Relaxed structures: K2Ag2ZrS4

In K2Ag2ZrS4, a fraction x of the K atoms was replaced by Cs. Every composition used one cell of 9 atoms with 2 of these sites, and the atoms and the lattice relaxed.

K2Ag2ZrS4 (C222), relaxed in SCAN+rVV10 (VASP):
{"group": "C222", "cell": {"a": 5.952, "b": 13.066, "c": 5.936}, "sites": [["Ag", "2a", 0, 0, 0], ["Ag", "2c", 0, 0.5, 0.5], ["K", "4k", 0.25, 0.25, 0.2654], ["S", "8l", 0.2311, 0.3889, 0.7687], ["Zr", "2b", 0, 0.5, 0]]}

CsKAg2ZrS4 (P2), relaxed in PBEsol (our DFT code):
{"group": "P2", "cell": {"a": 6.02, "b": 6.0, "c": 7.21, "beta": 111.69}, "sites": [["Ag", "1a", 0, 0.9957, 0], ["Ag", "1c", 0.5, 0.4972, 0], ["Cs", "1b", 0, 0.2736, 0.5], ["K", "1d", 0.5, 0.7527, 0.5], ["S", "2e", 0.1763, 0.7659, 0.7889], ["S", "2e", 0.3633, 0.2264, 0.2107], ["Zr", "1c", 0.5, 0.9964, 0]]}

CsKAg2ZrS4 (P2), relaxed in SCAN+rVV10 (VASP):
{"group": "P2", "cell": {"a": 6.061, "b": 6.034, "c": 7.248, "beta": 111.62}, "sites": [["Ag", "1a", 0, 0.9975, 0], ["Ag", "1c", 0.5, 0.4966, 0], ["Cs", "1b", 0, 0.2763, 0.5], ["K", "1d", 0.5, 0.7473, 0.5], ["S", "2e", 0.1777, 0.7676, 0.7883], ["S", "2e", 0.3646, 0.2253, 0.2112], ["Zr", "1c", 0.5, 0.9964, 0]]}

Cs2Ag2ZrS4 (C222), relaxed in PBEsol (our DFT code):
{"group": "C222", "cell": {"a": 6.045, "b": 13.767, "c": 6.035}, "sites": [["Ag", "2a", 0, 0, 0], ["Ag", "2c", 0, 0.5, 0.5], ["Cs", "4k", 0.25, 0.25, 0.2692], ["S", "8l", 0.2309, 0.3983, 0.77], ["Zr", "2b", 0, 0.5, 0]]}
